Relaxed structures: Fm-3m Al(111) on Fm-3m HfO2(111)

7 cells of Al(111) on 4 of HfO2(111), with [3-1-2] along [10-1]; the film is strained by −4.3% and −4.3% in the plane and +3.3% along its normal. The learned potential PET-MAD placed the film on the substrate, for up to three pairs of terminations. DFT then relaxed up to 6 Å on each side of the interface, with the rest of the substrate held and the rest of the film rigid, and the same atoms of each slab alone.

The interface (Al42Hf28O56), relaxed in r2SCAN+rVV10:
126
Lattice="7.1247 0 0 -3.5624 6.1702 0 0 0 48" pbc="T T F"
O 0.002 2.056 7.253
O 3.564 2.056 7.253
O -1.779 5.141 7.253
O 1.783 5.141 7.253
Hf 1.778 3.079 8.051
Hf 5.341 3.079 8.051
Hf -0.003 6.164 8.051
Hf 3.559 6.164 8.051
O 1.782 1.027 8.784
O 5.344 1.027 8.784
O 0.001 4.112 8.784
O 3.563 4.112 8.784
O 1.781 3.083 10.185
O 5.344 3.083 10.185
O 0 6.168 10.185
O 3.562 6.168 10.185
Hf 1.775 1.026 10.927
Hf 5.337 1.026 10.927
Hf -0.006 4.111 10.927
Hf 3.556 4.111 10.927
O 0 2.055 11.655
O 3.562 2.055 11.655
O -1.782 5.14 11.655
O 1.781 5.14 11.655
O 1.781 1.028 13.122
O 5.343 1.028 13.122
O 0 4.114 13.122
O 3.562 4.114 13.122
Hf 0 2.057 13.85
Hf 3.562 2.057 13.85
Hf -1.781 5.142 13.85
Hf 1.781 5.142 13.85
O 0 0 14.577
O 3.562 0 14.577
O -1.781 3.085 14.577
O 1.781 3.085 14.577
O 0 2.057 16.031
O 3.562 2.057 16.031
O -1.781 5.142 16.031
O 1.781 5.142 16.031
Hf 0 0 16.758
Hf 3.562 0 16.758
Hf -1.781 3.085 16.758
Hf 1.781 3.085 16.758
O 1.781 1.028 17.485
O 5.343 1.028 17.485
O 0 4.114 17.485
O 3.562 4.114 17.485
O 0 0 18.94
O 3.562 0 18.94
O -1.781 3.085 18.94
O 1.781 3.085 18.94
Hf 1.781 1.028 19.667
Hf 5.343 1.028 19.667
Hf 0 4.114 19.667
Hf 3.562 4.114 19.667
O 0 2.057 20.394
O 3.562 2.057 20.394
O -1.781 5.142 20.394
O 1.781 5.142 20.394
O 1.782 1.028 21.765
O 5.344 0.9 21.905
O 0.11 4.179 21.905
O 3.451 4.176 21.906
Hf -0.016 2.06 22.596
Hf 3.573 2.07 22.597
Hf -1.776 5.127 22.596
Hf 1.781 5.142 22.561
O -1.781 3.085 22.888
O 0.17 0.085 23.427
O 3.405 0.105 23.429
O 1.767 2.896 23.428
O 1.783 5.142 24.625
O -0.288 2.164 24.887
O 3.799 2.256 24.884
O -1.735 4.839 24.885
Hf -0.026 0.06 25.473
Hf 1.846 3.077 25.475
Hf -0.04 6.117 25.475
O 1.782 1.028 25.851
Hf -1.781 3.085 25.981
O 5.225 0.74 26.473
O 0.308 4.161 26.471
O 3.366 4.362 26.478
Al 4.881 0.518 28.333
Al 0.667 3.967 28.332
Al 3.348 4.768 28.335
Al 0.259 1.28 28.835
Al 2.752 2.221 28.84
Al -1.242 5.758 28.83
Al 5.34 3.081 28.92
Al 1.79 5.127 30.943
Al 5.856 1.581 31.14
Al -0.733 4.253 31.138
Al 3.333 0.725 31.153
Al 1.266 2.502 31.153
Al 3.805 3.387 31.154
Al -2.804 5.995 31.151
Al 6.371 0.117 33.513
Al 1.791 0.998 33.513
Al 4.335 1.88 33.513
Al -0.245 2.761 33.513
Al 2.3 3.643 33.513
Al -2.281 4.524 33.513
Al 0.264 5.406 33.513
Al 4.844 0.411 35.886
Al 0.264 1.292 35.886
Al 2.809 2.174 35.886
Al 5.353 3.055 35.886
Al 0.773 3.937 35.886
Al 3.317 4.818 35.886
Al -1.263 5.699 35.886
Al 3.323 0.703 38.256
Al 5.867 1.584 38.256
Al 1.287 2.466 38.256
Al 3.832 3.347 38.256
Al -0.749 4.229 38.256
Al 1.796 5.11 38.256
Al -2.784 5.992 38.256
Al 6.373 0.117 40.626
Al 1.792 0.999 40.626
Al 4.337 1.88 40.626
Al -0.243 2.762 40.626
Al 2.301 3.643 40.626
Al -2.279 4.525 40.626
Al 0.266 5.406 40.626

The strained slab of Fm-3m Al(111) alone (Al42), relaxed in r2SCAN+rVV10:
42
Lattice="7.1247 0 0 -3.5624 6.1702 0 0 0 25.6" pbc="T T F"
Al 4.842 0.435 6.868
Al 0.261 1.317 6.87
Al 2.806 2.198 6.869
Al -1.775 3.079 6.869
Al 0.77 3.962 6.869
Al 3.314 4.842 6.868
Al -1.266 5.724 6.869
Al 3.318 0.737 9.246
Al 5.863 1.618 9.246
Al 1.283 2.5 9.245
Al 3.827 3.381 9.245
Al -0.752 4.263 9.245
Al 1.791 5.144 9.244
Al -2.789 6.026 9.245
Al 6.368 0.153 11.619
Al 1.788 1.034 11.619
Al 4.333 1.916 11.619
Al -0.248 2.797 11.619
Al 2.297 3.679 11.619
Al -2.283 4.56 11.619
Al 0.261 5.442 11.619
Al 4.842 0.447 13.992
Al 0.261 1.328 13.992
Al 2.806 2.21 13.992
Al -1.774 3.091 13.992
Al 0.77 3.973 13.992
Al 3.315 4.854 13.992
Al -1.265 5.736 13.992
Al 3.32 0.739 16.362
Al 5.865 1.62 16.362
Al 1.284 2.502 16.362
Al 3.829 3.383 16.362
Al -0.751 4.265 16.362
Al 1.793 5.146 16.362
Al -2.787 6.028 16.362
Al 6.37 0.153 18.732
Al 1.79 1.035 18.732
Al 4.335 1.916 18.732
Al -0.246 2.798 18.732
Al 2.299 3.679 18.732
Al -2.281 4.561 18.732
Al 0.263 5.442 18.732
